Relaxed structures from a DFT study of these cases:
- an O vacancy near the interface of amorphous Al2O3 on amorphous InGaZnO4
- an O vacancy with added 2 F near the interface of amorphous Al2O3 on amorphous InGaZnO4

They can include metastable forms and reference structures, such as a clean host or a free molecule. Learned potentials proposed many of the starting structures, and made any amorphous part.

A periodic cell (Al52F2Ga20In20O157Zn20), relaxed in r2SCAN:
271
Lattice="11 0 0 0 11 0 0 0 25.6374" pbc="T T T"
O 7.579 9.496 0.228
O 0.286 9.934 0.245
Ga 8.296 3.772 0.321
In 2.568 3.96 0.497
Zn 6.946 0.27 0.666
Zn 3.554 0.551 0.682
O 5.709 7.197 0.653
Ga 5.69 5.312 1.085
O 8.968 5.342 1.112
In 3.581 7.525 1.064
O 1.397 7.734 1.13
In 9.418 9.099 1.051
O 5.851 3.241 1.181
In 10.952 6.158 1.184
O 3.836 5.402 1.307
O 3.089 2.214 1.639
O 9.086 2.67 1.603
Zn 10.985 2.902 1.643
O 3.357 9.815 1.581
O 0.42 0.984 1.746
Zn 1.481 9.654 1.841
O 0.935 4.472 2.182
O 5.833 0.285 2.342
O 9.65 7.555 2.537
O 8.816 10.607 2.458
Ga 5.814 2.118 2.572
O 6.39 5.552 2.871
Zn 8.451 5.822 2.976
Ga 10.388 0.303 3.091
O 4.303 7.697 3.077
Ga 2.85 2.017 3.432
Zn 8.863 2.875 3.506
O 0.417 9.729 3.498
In 4.289 9.871 3.477
O 1.05 6.709 3.691
O 7.179 2.078 3.812
O 4.603 2.669 3.888
Zn 4.997 4.679 3.987
Ga 1.341 4.865 3.971
Ga 10.746 7.985 3.97
O 2.912 0.344 4.132
In 7.392 10.906 4.104
Zn 2.874 7.109 4.243
O 9.366 4.541 4.263
In 6.03 7.307 4.294
O 1.643 2.996 4.366
O 6.043 9.371 4.447
O 10.118 1.463 4.49
O 3.209 5.182 4.553
O 7.936 6.869 4.978
Zn 1.623 10.182 5.039
O 2.963 8.812 5.119
Ga 5.705 2.396 5.507
O 6.179 4.198 5.533
O 8.774 10.043 5.463
Zn 0.119 2.95 5.66
O 10.666 8.11 5.772
O 6.571 0.853 5.899
O 0.852 4.895 5.889
In 8.27 4.966 5.961
O 5.069 6.799 6.129
In 2.791 4.02 6.364
In 9.781 0.525 6.474
O 4.129 2.296 6.576
In 8.676 8.21 6.571
Zn 0.29 6.514 6.736
O 0.834 10.726 6.729
In 3.859 8.252 6.93
O 9.716 2.612 7.021
Zn 2.73 0.911 7.107
O 1.486 2.507 7.173
O 4.13 10.362 7.285
Zn 5.642 5.376 7.399
O 9.408 6.276 7.377
O 1.739 7.655 7.612
In 6.359 10.752 7.601
O 7.424 4.426 7.799
O 7.044 8.744 7.768
Ga 0.817 9.271 7.898
O 3.987 4.485 8.003
O 8.427 0.38 8.11
In 8.088 2.535 8.488
Ga 4.411 2.7 8.547
O 6.078 1.859 8.572
O 10.117 9.017 8.619
In 0.25 3.019 8.804
Zn 8.549 5.494 9.019
O 4.184 8.289 9.036
O 3.337 1.138 9.116
Ga 3.883 10.19 9.193
O 5.918 6.073 9.305
O 1.958 9.735 9.348
O 10.964 1.074 9.514
O 9.438 3.787 9.64
Zn 2.261 7.572 9.585
In 6.305 8.109 9.646
O 5.735 10.318 9.716
In 9.368 10.884 9.945
O 1.687 3.875 10.015
Zn 1.658 0.481 10.131
Ga 9.988 7.863 10.13
O 8.326 7.016 10.24
Zn 6.173 1.157 10.417
O 4.53 3.409 10.363
Ga 4.697 5.263 10.401
O 0.495 6.895 10.374
O 8.097 1.476 10.546
O 3.211 6.403 10.791
Ga 2.884 2.976 11.181
O 9.748 9.341 11.283
In 1.22 5.307 11.611
O 2.145 1.391 11.708
In 9.185 2.839 11.704
O 5.918 8.437 11.941
O 3.414 9.364 11.853
O 5.201 1.164 12.004
Zn 7.531 6.198 11.978
Ga 4.233 7.5 12
O 5.43 5.884 12.081
O 10.917 3.711 12.261
O 7.983 4.407 12.424
Zn 5.049 10.294 12.447
O 2.86 4.21 12.521
O 10.088 1.112 12.789
Ga 0.919 1.27 13.064
Ga 9.803 8.897 13.074
O 8.343 7.658 13.207
Ga 2.292 9.135 13.331
Ga 5.829 2.017 13.44
O 0.56 8.261 13.395
Zn 4.322 4.886 13.503
O 3.26 7.361 13.527
O 0.625 5.589 13.661
O 7.639 2.081 13.836
Ga 6.744 8.382 13.751
O 1.505 10.754 13.929
O 6.422 10.144 14.011
O 5.745 3.692 14.114
Al 0.034 3.986 14.056
Al 7.66 3.964 14.113
O 1.017 2.539 14.341
F 4.745 0.788 14.512
O 9.523 9.924 14.542
Al 0.648 6.98 14.638
In 9.262 1.04 14.792
O 9.395 3.747 14.823
O 7.401 5.53 15.057
O 3.099 9.249 15.12
O 5.75 7.643 15.23
Al 3.629 7.533 15.339
O 4.124 5.723 15.372
Al 6.126 0.002 15.563
O 10.192 7.223 15.581
Al 1.942 10.463 15.671
O 1.961 6.801 15.758
O 3.074 3.431 15.891
Al 5.811 5.807 15.914
Al 8.605 6.502 16.04
Al 9.849 8.978 16.005
Al 1.391 2.529 16.102
O 0.639 4.278 16.092
Al 2.41 5.077 16.1
O 7.807 0.254 16.207
F 5.786 1.731 16.232
O 8.212 8.287 16.317
O 2.252 1.018 16.351
O 0.459 9.677 16.393
O 10.527 1.877 16.471
Al 4.56 2.957 16.667
Al 9.802 3.573 16.662
O 5.496 9.827 16.741
O 5.704 4.273 16.94
Al 6.557 8.348 16.912
O 8.061 2.809 17.213
O 8.915 5.157 17.177
O 3.96 7.692 17.3
O 6.709 6.523 17.366
Al 7.826 1.145 17.745
Al 7.312 4.321 17.652
O 2.715 10.181 17.738
Al 4.194 9.349 17.843
O 2.502 5.237 17.872
O 4.165 2.089 18.118
O 1.489 2.608 18.079
Al 0.966 9.598 18.114
Al 2.575 1.077 18.211
Al 2.735 6.903 18.349
O 10.274 3.534 18.507
Al 10.834 1.812 18.647
O 1.364 7.955 18.575
O 10.194 9.12 18.625
O 6.421 0.574 18.68
O 9.27 0.83 18.739
Al 1.129 4.327 18.657
O 6.773 8.611 18.698
O 0.842 0.24 18.838
O 0.097 5.765 18.909
Al 7.21 6.885 19.129
Al 9.441 5.067 19.243
O 7.49 4.743 19.349
O 8.935 6.861 19.346
Al 10.687 7.46 19.298
Al 5.063 1.539 19.559
O 4.552 9.362 19.639
Al 9.457 10.342 19.676
Al 6.365 10.034 19.814
O 3.268 0.857 19.972
O 3.463 6.764 19.961
O 5.962 6.426 20.314
O 1.867 4.271 20.359
O 0.42 1.95 20.459
O 5.983 2.828 20.491
O 7.974 10.241 20.543
Al 0.972 0.235 20.726
Al 4.853 7.787 20.742
Al 6.169 4.657 20.778
O 2.009 9.743 20.848
O 5.545 0.376 20.93
O 9.773 4.724 20.968
O 0.087 7.481 21.03
Al 3.711 10.416 20.996
Al 2.95 5.496 21.067
O 10.424 10.429 21.105
Al 1.293 3.019 21.487
O 6.211 8.792 21.467
O 4.385 4.606 21.637
Al 6.602 1.681 21.84
Al 0.061 5.792 21.836
Al 1.634 8.188 21.783
O 3.626 8.326 21.997
O 1.84 6.316 22.171
Al 7.589 9.642 22.156
O 8.264 2.367 22.267
O 7.186 4.89 22.304
Al 8.863 4.217 22.407
O 1.009 0.499 22.542
O 2.699 2.488 22.506
O 0.457 4.009 22.656
O 3.851 10.939 22.792
Al 4.15 3.401 22.919
Al 10.606 10.274 22.881
O 6.991 0.127 23.036
O 9.059 9.1 23.005
O 5.61 2.42 23.145
O 9.79 5.953 23.116
Al 2.472 0.892 23.321
O 0.757 8.883 23.286
O 5.025 6.48 23.58
Al 4.148 7.953 23.627
Al 6.573 5.787 23.714
Al 9.281 7.483 23.771
Al 5.346 10.858 23.753
Al 8.705 1.743 23.884
O 10.002 0.556 24.201
O 9.313 3.563 24.217
O 7.582 7.185 24.2
Al 0.096 3.967 24.345
O 5.366 9.151 24.262
O 4.06 3.508 24.689
O 2.829 8.071 24.757
O 2.149 0.565 24.979
Al 5.712 2.671 25.029
Al 1.046 8.414 25.017
O 6.689 4.628 25.098
O 5.196 0.837 25.24
O 7.502 1.975 25.19
O 0.993 5.179 25.228
O 10.268 7.682 25.239
Al 6.562 8.242 25.208
O 0.588 2.603 25.35
Al 0.446 0.767 25.512

A periodic cell (Al52F2Ga20In20O157Zn20), relaxed in r2SCAN:
271
Lattice="11 0 0 0 11 0 0 0 25.6374" pbc="T T T"
O 7.576 9.473 0.225
O 0.285 9.911 0.239
Ga 8.302 3.749 0.313
In 2.574 3.943 0.494
Zn 6.948 0.247 0.672
Zn 3.56 0.536 0.687
O 5.714 7.181 0.672
In 9.417 9.082 1.05
Ga 5.696 5.293 1.078
O 8.97 5.323 1.102
In 3.583 7.506 1.081
O 1.393 7.714 1.139
O 5.85 3.221 1.174
In 10.951 6.137 1.178
O 3.841 5.38 1.315
O 3.089 2.2 1.644
O 9.09 2.656 1.603
Zn 10.993 2.886 1.637
O 3.354 9.805 1.595
O 0.416 0.964 1.739
Zn 1.476 9.64 1.837
O 0.934 4.463 2.185
O 5.832 0.278 2.347
O 9.65 7.539 2.537
O 8.807 10.594 2.457
Ga 5.81 2.11 2.573
O 6.397 5.543 2.867
Zn 8.451 5.809 2.962
Ga 10.38 0.294 3.086
O 4.301 7.689 3.09
Ga 2.852 2.017 3.439
Zn 8.866 2.873 3.505
O 0.412 9.723 3.496
In 4.281 9.868 3.49
O 1.059 6.706 3.707
O 7.176 2.082 3.815
O 4.605 2.672 3.891
Zn 4.995 4.682 3.975
Ga 1.343 4.863 3.975
Ga 10.746 7.976 3.969
In 7.386 10.91 4.113
O 2.916 0.351 4.157
O 9.368 4.544 4.259
Zn 2.88 7.108 4.273
In 6.037 7.31 4.29
O 1.641 2.998 4.366
O 10.117 1.462 4.482
O 6.038 9.376 4.457
O 3.213 5.178 4.562
O 7.936 6.88 4.989
Zn 1.611 10.183 5.038
O 2.961 8.823 5.128
Ga 5.722 2.413 5.505
O 6.184 4.22 5.53
O 8.774 10.054 5.466
Zn 0.133 2.947 5.661
O 10.664 8.117 5.77
O 6.596 0.88 5.923
O 0.86 4.902 5.904
In 8.287 4.977 5.963
O 5.058 6.814 6.119
In 2.805 4.04 6.382
In 9.774 0.539 6.473
O 4.154 2.324 6.59
In 8.675 8.226 6.574
Zn 0.295 6.529 6.74
O 0.827 10.745 6.725
In 3.875 8.278 6.937
O 9.729 2.626 7.019
Zn 2.756 0.927 7.095
O 1.507 2.514 7.173
O 4.146 10.386 7.291
Zn 5.653 5.384 7.366
O 9.409 6.295 7.384
O 1.743 7.679 7.614
In 6.369 10.792 7.632
O 7.432 4.43 7.795
O 7.044 8.78 7.77
Ga 0.816 9.294 7.895
O 4.003 4.506 8.028
O 8.443 0.405 8.13
In 8.099 2.552 8.5
O 6.088 1.874 8.624
Ga 4.423 2.715 8.568
O 10.118 9.047 8.619
In 0.268 3.055 8.79
Zn 8.532 5.522 9.022
O 4.193 8.321 9.047
O 3.347 1.158 9.114
Ga 3.887 10.218 9.199
O 5.928 6.112 9.254
O 1.958 9.77 9.341
O 10.968 1.132 9.558
O 9.458 3.822 9.624
Zn 2.25 7.61 9.584
In 6.316 8.139 9.644
O 5.735 10.35 9.75
O 1.686 3.936 10.003
In 9.381 10.923 9.973
Zn 1.671 0.519 10.13
Ga 9.977 7.899 10.13
O 8.312 7.056 10.237
Ga 4.691 5.303 10.334
O 4.53 3.44 10.385
O 0.487 6.939 10.382
Zn 6.176 1.192 10.488
O 8.106 1.517 10.563
O 3.207 6.43 10.767
Ga 2.864 3.046 11.185
O 9.741 9.365 11.291
In 1.208 5.374 11.632
O 2.191 1.43 11.702
In 9.261 2.876 11.664
O 3.375 9.383 11.834
O 5.449 5.959 12.001
Zn 7.531 6.237 11.998
Ga 4.226 7.538 11.977
O 5.884 8.534 12.012
O 5.269 1.169 12.13
O 10.99 3.722 12.264
O 8.109 4.465 12.393
Zn 4.999 10.324 12.438
O 2.83 4.268 12.533
O 10.123 1.14 12.76
Ga 0.958 1.308 13.049
Ga 9.784 8.912 13.086
O 8.288 7.721 13.209
Ga 2.266 9.131 13.319
Zn 4.33 4.946 13.428
O 0.537 8.281 13.408
Ga 5.867 2.089 13.546
O 3.252 7.355 13.499
O 0.556 5.651 13.683
Ga 6.695 8.441 13.797
O 7.678 2.115 13.927
O 1.499 10.768 13.901
O 5.869 3.871 13.954
Al 0.059 4.018 14.066
Al 7.746 4.015 14.069
O 6.321 10.226 14.155
O 1.005 2.551 14.354
O 9.447 9.95 14.523
F 4.365 1.78 14.658
Al 0.61 7.03 14.692
In 9.368 1.092 14.787
O 9.432 3.763 14.824
O 7.463 5.566 15.018
O 3.08 9.244 15.099
O 5.694 7.589 15.203
O 4.096 5.696 15.345
Al 3.638 7.519 15.314
O 10.165 7.322 15.638
Al 1.911 10.461 15.646
Al 5.807 5.631 15.791
O 1.96 6.814 15.763
Al 6.506 10.776 15.808
O 3.012 3.45 15.948
Al 8.629 6.502 16.029
F 6.042 1.421 16.108
Al 1.391 2.547 16.114
O 0.62 4.297 16.12
Al 2.419 5.087 16.119
Al 9.701 9.094 16.081
O 2.219 1.013 16.325
Al 4.547 2.688 16.335
O 8.082 8.235 16.318
O 8.157 0.056 16.407
O 0.399 9.73 16.367
O 10.546 1.887 16.477
Al 9.825 3.582 16.673
O 5.743 4.028 16.699
O 5.554 9.725 16.815
Al 6.42 8.126 16.954
O 8.105 2.781 17.24
O 8.904 5.143 17.173
O 3.971 7.686 17.299
O 6.59 6.326 17.363
Al 7.26 4.285 17.595
O 2.703 10.164 17.691
Al 7.959 1.139 17.827
Al 4.179 9.341 17.849
O 4.272 1.891 17.895
O 2.497 5.258 17.886
O 1.524 2.593 18.103
Al 0.943 9.606 18.069
Al 2.614 1.059 18.157
Al 2.72 6.919 18.343
O 10.308 3.527 18.517
Al 1.141 4.331 18.649
O 1.346 7.976 18.561
O 10.149 9.115 18.566
O 6.518 0.509 18.656
Al 10.894 1.817 18.708
O 6.707 8.446 18.726
O 0.863 0.213 18.86
O 9.338 0.87 18.874
O 0.095 5.765 18.897
Al 7.18 6.742 19.15
Al 9.442 5.048 19.214
O 7.447 4.724 19.314
O 8.917 6.828 19.329
Al 10.668 7.452 19.275
Al 5.12 1.498 19.444
O 4.545 9.356 19.634
Al 9.482 10.315 19.69
Al 6.385 9.945 19.789
O 3.337 0.896 19.894
O 3.446 6.764 19.953
O 5.978 2.791 20.444
O 1.864 4.263 20.356
O 5.932 6.368 20.363
O 0.455 1.92 20.494
O 7.99 10.139 20.521
Al 0.975 0.199 20.748
Al 4.84 7.764 20.742
Al 6.139 4.607 20.788
O 5.568 0.344 20.875
O 9.758 4.711 20.947
O 2.073 9.764 20.872
O 0.095 7.485 21.005
Al 3.763 10.484 20.952
Al 2.945 5.489 21.061
O 10.447 10.366 21.116
Al 1.31 3.017 21.494
O 6.191 8.767 21.472
O 4.366 4.571 21.637
Al 6.589 1.649 21.813
Al 0.049 5.788 21.811
Al 1.661 8.175 21.778
O 3.615 8.234 22.019
Al 7.584 9.6 22.149
O 1.818 6.289 22.162
O 8.259 2.332 22.252
O 7.18 4.844 22.301
Al 8.865 4.186 22.39
O 2.693 2.455 22.515
O 1.001 0.458 22.568
O 0.439 3.99 22.646
O 3.873 10.934 22.768
Al 4.143 3.37 22.922
Al 10.607 10.234 22.897
O 6.983 0.094 23.012
O 9.054 9.073 23.012
O 5.612 2.399 23.126
O 9.784 5.936 23.098
Al 2.476 0.853 23.322
O 0.762 8.845 23.287
O 5.023 6.424 23.628
Al 4.147 7.897 23.641
Al 6.58 5.75 23.711
Al 9.28 7.456 23.773
Al 5.35 10.819 23.751
Al 8.702 1.717 23.873
O 9.993 0.528 24.205
O 9.312 3.537 24.206
O 7.579 7.156 24.199
Al 0.096 3.944 24.337
O 5.361 9.113 24.261
O 4.064 3.475 24.69
O 2.833 8.042 24.775
O 2.157 0.537 24.984
Al 5.717 2.642 25.021
Al 1.049 8.385 25.019
O 6.7 4.6 25.099
O 5.201 0.807 25.233
O 7.503 1.947 25.183
O 0.995 5.154 25.224
O 10.268 7.657 25.241
Al 6.561 8.212 25.209
O 0.589 2.58 25.343
Al 0.447 0.745 25.505

A periodic cell (Al52F2Ga20In20O157Zn20), relaxed in r2SCAN:
271
Lattice="11 0 0 0 11 0 0 0 25.6374" pbc="T T T"
O 7.588 9.473 0.237
Ga 8.293 3.758 0.317
O 0.286 9.922 0.269
In 2.578 3.948 0.498
Zn 6.919 0.238 0.655
Zn 3.552 0.533 0.673
O 5.721 7.192 0.675
Ga 5.705 5.304 1.076
O 8.978 5.33 1.093
In 3.591 7.512 1.083
O 1.4 7.717 1.139
In 9.42 9.091 1.087
O 5.868 3.22 1.183
In 10.957 6.144 1.163
O 3.85 5.385 1.322
O 3.09 2.195 1.632
O 9.066 2.665 1.623
Zn 10.97 2.895 1.645
O 3.365 9.803 1.591
O 0.406 0.977 1.768
Zn 1.49 9.633 1.851
O 0.929 4.464 2.18
O 5.839 0.271 2.34
Ga 5.836 2.094 2.575
O 9.665 7.523 2.551
O 8.839 10.559 2.551
O 6.414 5.547 2.874
Zn 8.466 5.785 2.953
Ga 10.412 0.295 3.144
O 4.339 7.699 3.093
Ga 2.872 2.005 3.427
Zn 8.87 2.837 3.533
O 0.438 9.708 3.511
In 4.336 9.877 3.47
O 1.096 6.703 3.707
O 7.173 2.054 3.853
O 4.622 2.666 3.883
Zn 5.013 4.676 3.976
Ga 1.354 4.856 3.962
Ga 10.771 7.955 3.976
O 2.949 0.339 4.149
In 7.458 10.907 4.216
O 9.349 4.527 4.261
Zn 2.916 7.107 4.273
In 6.076 7.318 4.302
O 1.661 2.983 4.354
O 6.082 9.385 4.467
O 10.107 1.436 4.553
O 3.224 5.17 4.555
O 7.958 6.894 5.044
Zn 1.651 10.16 5.024
O 3.01 8.815 5.141
Ga 5.733 2.386 5.502
O 6.179 4.199 5.547
Zn 0.113 2.894 5.633
O 8.797 10.082 5.645
O 10.698 8.088 5.775
O 0.84 4.86 5.873
O 6.632 0.886 5.995
In 8.283 4.973 5.969
O 5.083 6.786 6.117
In 2.789 4.001 6.335
O 4.128 2.286 6.552
In 9.828 0.504 6.712
Zn 0.31 6.484 6.727
In 8.73 8.214 6.665
O 0.897 10.705 6.731
In 3.915 8.249 6.944
Zn 2.742 0.871 7.066
O 9.712 2.615 7.066
O 1.495 2.495 7.156
O 4.191 10.348 7.334
Zn 5.641 5.338 7.354
O 9.433 6.232 7.391
O 1.794 7.601 7.598
In 6.391 10.784 7.703
O 7.43 4.413 7.811
O 7.026 8.769 7.811
Ga 0.834 9.205 7.848
O 3.969 4.472 8.017
O 8.423 0.393 8.351
In 8.052 2.546 8.531
Ga 4.354 2.679 8.51
O 10.132 8.89 8.492
O 6.026 1.866 8.595
In 0.237 3.05 8.746
Zn 8.535 5.51 9.024
O 3.306 1.134 9.081
O 4.199 8.265 9.068
Ga 3.848 10.155 9.222
O 10.929 1.051 9.326
O 5.92 6.058 9.256
O 1.937 9.715 9.321
Zn 2.232 7.534 9.573
In 6.308 8.09 9.645
O 9.463 3.822 9.666
O 5.643 10.363 9.889
Zn 1.613 0.514 10.01
O 1.618 3.912 10.031
Ga 9.97 7.912 10.085
O 8.3 7.049 10.232
In 9.363 0.158 10.34
Ga 4.679 5.244 10.307
O 4.494 3.376 10.381
O 0.459 6.908 10.392
Zn 5.986 1.307 10.467
O 7.902 1.705 10.648
O 3.179 6.335 10.759
Ga 2.825 3.024 11.181
O 9.702 9.338 11.272
O 2.144 1.394 11.622
In 1.142 5.313 11.635
In 9.198 2.979 11.684
O 3.367 9.31 11.728
Ga 4.204 7.449 11.949
O 5.422 5.873 12.008
Zn 7.538 6.325 12.005
O 5.886 8.427 11.997
O 5.156 1.142 12.194
Zn 5.029 10.243 12.175
O 10.073 0.939 12.301
O 0.036 3.515 12.376
O 8.188 4.605 12.474
O 2.768 4.19 12.596
Ga 0.816 1.286 12.868
Ga 9.781 8.981 13.095
O 8.291 7.808 13.236
Ga 2.269 9.131 13.235
Ga 6.142 1.969 13.396
Zn 4.368 4.809 13.4
O 0.518 8.305 13.39
O 3.217 7.375 13.461
O 0.305 5.64 13.566
O 7.914 2.141 13.751
Ga 6.674 8.467 13.796
O 1.491 10.78 13.774
O 5.909 3.689 13.869
Al 7.736 4.09 14.101
O 6.295 10.256 14.066
Al 10.966 3.985 14.162
O 0.461 2.183 14.44
Al 0.581 6.987 14.593
O 9.484 10.005 14.612
In 9.44 1.117 14.858
O 9.326 3.806 14.989
O 7.428 5.658 14.974
O 3.082 9.279 15.037
O 5.7 7.644 15.224
O 4.122 5.704 15.262
Al 3.601 7.54 15.275
F 5.322 1.402 15.4
Al 1.889 10.484 15.518
O 1.95 6.771 15.633
O 10.187 7.282 15.616
O 3.05 3.358 15.714
Al 6.282 10.863 15.7
O 0.769 4.27 15.817
Al 5.818 5.76 15.793
Al 2.451 5.05 15.981
Al 8.637 6.488 16.044
Al 1.302 2.521 16.093
Al 9.814 8.999 16.106
O 7.823 0.454 16.261
O 2.173 1.01 16.27
O 0.465 9.718 16.325
Al 4.531 2.851 16.436
O 8.141 8.255 16.354
O 5.775 4.076 16.497
O 10.396 1.95 16.666
Al 9.492 3.563 16.847
O 5.534 9.749 16.799
Al 6.484 8.186 16.983
O 8.887 5.222 17.24
O 3.916 7.691 17.245
O 6.548 6.359 17.404
O 7.861 2.904 17.507
O 2.746 10.219 17.702
O 2.472 5.226 17.762
Al 7.843 1.197 17.883
O 4.31 1.912 17.871
Al 6.868 4.382 17.893
Al 4.173 9.323 17.853
O 1.524 2.633 18.016
Al 1.004 9.639 18.035
Al 2.613 1.07 18.128
Al 2.719 6.875 18.313
O 10.3 3.579 18.535
O 1.385 7.999 18.522
O 10.183 9.15 18.482
Al 10.846 1.832 18.645
O 6.435 0.497 18.663
Al 1.142 4.344 18.655
O 6.738 8.504 18.736
O 0.862 0.252 18.807
O 9.283 0.847 18.824
F 5.308 4.41 18.929
O 0.133 5.804 18.877
Al 9.446 5.133 19.224
Al 7.245 6.83 19.265
Al 10.727 7.495 19.267
O 7.589 4.881 19.445
O 8.984 6.951 19.369
Al 5.114 1.532 19.494
O 4.531 9.347 19.631
Al 9.464 10.303 19.655
Al 6.355 9.966 19.831
O 3.336 0.941 19.869
O 3.452 6.744 19.921
O 1.883 4.258 20.329
O 0.45 1.946 20.436
O 5.975 6.464 20.447
O 6.08 2.731 20.501
O 7.984 10.171 20.521
Al 0.963 0.226 20.711
Al 6.071 4.617 20.677
Al 4.827 7.785 20.752
O 5.528 0.339 20.898
O 2.075 9.799 20.85
Al 3.759 10.519 20.945
O 9.81 4.754 20.954
O 0.144 7.521 20.994
Al 2.957 5.484 21.053
O 10.449 10.367 21.071
Al 1.304 3.021 21.478
O 6.171 8.826 21.479
O 4.366 4.562 21.636
Al 0.067 5.816 21.828
Al 1.678 8.2 21.781
Al 6.623 1.649 21.855
O 3.6 8.24 22.019
O 1.835 6.292 22.155
Al 7.586 9.621 22.154
O 8.298 2.333 22.27
O 7.164 4.839 22.282
Al 8.846 4.202 22.355
O 0.98 0.5 22.528
O 2.698 2.458 22.495
O 0.464 3.991 22.651
O 3.845 10.934 22.773
Al 4.151 3.369 22.922
Al 10.607 10.255 22.873
O 6.977 0.102 23.015
O 9.063 9.092 22.999
O 5.611 2.388 23.147
O 9.807 5.972 23.107
Al 2.452 0.866 23.311
O 0.775 8.884 23.286
O 5.018 6.437 23.636
Al 4.145 7.909 23.645
Al 6.575 5.751 23.681
Al 5.336 10.831 23.739
Al 9.277 7.478 23.781
Al 8.741 1.754 23.897
O 10.009 0.536 24.21
O 9.318 3.564 24.215
O 7.575 7.168 24.182
Al 0.102 3.952 24.337
O 5.362 9.126 24.262
O 4.061 3.476 24.692
O 2.831 8.059 24.777
O 2.138 0.542 24.973
Al 5.719 2.648 25.026
Al 1.049 8.41 25.024
O 6.693 4.613 25.098
O 5.198 0.808 25.233
O 7.511 1.953 25.184
O 1.008 5.16 25.221
O 10.268 7.683 25.246
Al 6.565 8.219 25.206
O 0.576 2.587 25.359
Al 0.441 0.752 25.527
